Relaxed structures from a DFT study of Mn on In's site in In2O3 (Ia-3); on the In site with 6 O at a mean 2.18 Å

They can include metastable forms, forms that only their symmetry keeps from distorting, and reference structures, such as a clean host or a free molecule. Many lattices were held, and may come from another functional. Learned potentials proposed many of the starting structures, and made any amorphous part.

A supercell with the defect (63 In, 1 Mn and 96 O atoms, charge +1, net moment 3 μB), relaxed in HSE06:
160
Lattice="0 -10.157 -10.157 0 -10.157 10.157 -10.157 0 10.157" pbc="T T T"
In -2.154 -10.182 -7.647
O -0.963 -11.58 -6.48
O -1.409 -8.813 -6.11
In -2.543 -12.354 -5.088
In 0 -5.079 -5.079
O -1.42 -13.891 -4.113
O -3.652 -8.816 -4.12
O -4.113 -11.577 -3.734
O -1.349 -11.128 -3.687
O -0.97 -6.507 -3.743
In -0.001 -12.703 -2.886
In -2.197 -15.245 -2.544
In -2.886 -10.158 -2.545
In -2.196 -5.088 -2.549
In -0.025 -17.804 -2.154
In -5.088 -12.7 -2.197
O -3.734 -14.27 -1.42
O -6.48 -11.12 -1.422
O -1.346 -9.192 -1.425
O -0.956 -3.664 -1.355
O -0.971 -13.844 -1.349
O -4.109 -8.742 -1.349
O -1.423 -16.637 -0.963
O -3.687 -11.506 -0.971
O -1.416 -6.42 -0.97
In -0.004 -15.243 0.005
In -2.545 -13.043 -0.001
In -7.647 -12.311 -0.025
In -5.086 -10.151 -0.005
In 0 -10.157 0
In -2.538 -7.963 -0.003
In -5.078 -5.079 0
In -2.518 -2.872 -0.03
Mn 0 0 0
O -1.271 -1.252 0.801
O -3.643 -16.594 0.973
O -1.425 -11.502 0.965
O -6.493 -8.803 0.956
O -3.65 -6.414 0.969
O -0.801 -19.042 1.252
O -4.12 -13.809 1.341
O -6.11 -11.566 1.343
O -8.904 -10.959 1.272
O -0.965 -8.732 1.345
O -4.093 -3.641 1.333
O -1.349 -14.267 1.414
O -3.737 -9.187 1.416
O -6.428 -6.047 1.427
O -1.343 -4.046 1.409
In -0.003 -12.695 2.194
In -5.069 -7.608 2.196
In -2.884 -15.234 2.54
In -2.194 -10.154 2.538
In -7.284 -10.127 2.519
In -2.878 -5.062 2.534
In -5.095 -12.692 2.879
In -10.127 -7.639 2.872
In -5.08 -2.54 2.884
O -1.334 -16.22 3.641
O -3.719 -0.973 3.643
O -4.106 -16.655 3.735
O -6.423 -14.263 3.659
O -9.184 -13.8 3.719
O -0.97 -11.573 3.737
O -3.743 -11.126 3.65
O -8.802 -9.201 3.664
O -6.048 -8.73 3.729
O -4.1 -6.494 3.734
O -1.341 -6.036 3.651
O -6.423 -4.101 3.663
O -3.663 -13.891 4.101
O -6.517 -11.491 4.093
O -1.415 -8.807 4.109
O -8.731 -6.428 4.109
O -3.659 -3.734 4.106
In -2.535 -17.435 5.062
In -5.076 -15.233 5.081
In -7.617 -13.041 5.08
In -2.549 -12.353 5.069
In -10.152 -10.162 5.071
In -5.079 -10.157 5.078
In -0.006 -10.153 5.086
In -7.608 -7.961 5.088
In -2.54 -7.273 5.077
In -5.081 -5.081 5.076
In 0 -5.079 5.078
In -7.622 -2.879 5.095
In -5.079 0 5.079
O -1.427 -13.886 6.047
O -8.742 -11.507 6.048
O -6.498 -16.58 6.051
O -3.641 -8.824 6.063
O -6.494 -6.423 6.056
O -6.056 -13.82 6.423
O -4.109 -11.584 6.428
O -9.187 -8.741 6.42
O -0.973 -6.514 6.437
O -6.051 -3.659 6.423
O -6.438 -19.341 6.515
O -3.734 -16.213 6.494
O -8.816 -14.278 6.505
O -1.355 -11.113 6.493
O -6.414 -9.188 6.506
O -3.734 -6.051 6.497
O -8.823 -4.094 6.516
In -5.077 -17.774 7.273
In -0.03 -12.676 7.284
In -5.062 -7.622 7.278
In -7.278 -15.252 7.622
In -7.963 -10.16 7.619
In -2.873 -10.187 7.638
In -7.273 -5.08 7.617
In -5.088 -12.706 7.961
In -10.154 -7.619 7.963
O -8.813 -16.268 8.748
O -3.729 -14.266 8.73
O -6.42 -11.126 8.741
O -8.807 -6.048 8.743
O -6.064 -16.673 8.823
O -9.191 -11.582 8.812
O -4.046 -8.748 8.813
O -6.037 -6.506 8.816
O -1.252 -9.357 8.886
O -9.356 -1.272 8.906
O -6.506 -13.9 9.187
O -3.664 -11.511 9.201
O -8.732 -8.811 9.192
O -6.514 -3.719 9.184
O -8.886 -19.062 9.356
In -7.638 -17.441 10.187
In -7.619 -12.351 10.16
In -5.071 -10.162 10.162
In -2.51 -8.003 10.183
In -7.612 -7.271 10.158
In -10.152 -5.071 10.152
In -5.079 -5.078 10.157
O -8.741 -13.894 11.127
O -6.47 -8.808 11.128
O -8.734 -3.677 11.12
O -9.2 -16.65 11.511
O -6.048 -11.571 11.507
O -9.186 -6.47 11.506
O -8.811 -11.122 11.582
O -3.677 -9.194 11.58
O -6.423 -6.044 11.577
In -10.131 -2.51 12.311
In -5.069 -7.613 12.355
In -7.961 -15.226 12.706
In -7.271 -10.156 12.703
In -7.959 -5.069 12.701
In -10.156 -7.612 13.043
O -8.808 -9.187 13.844
O -9.187 -13.808 13.9
O -6.044 -8.737 13.891
O -6.506 -11.498 14.278
O -8.737 -6.423 14.27
In -7.613 -7.96 15.245
O -8.748 -11.501 16.268
O -9.194 -8.735 16.637
In -8.003 -10.132 17.804
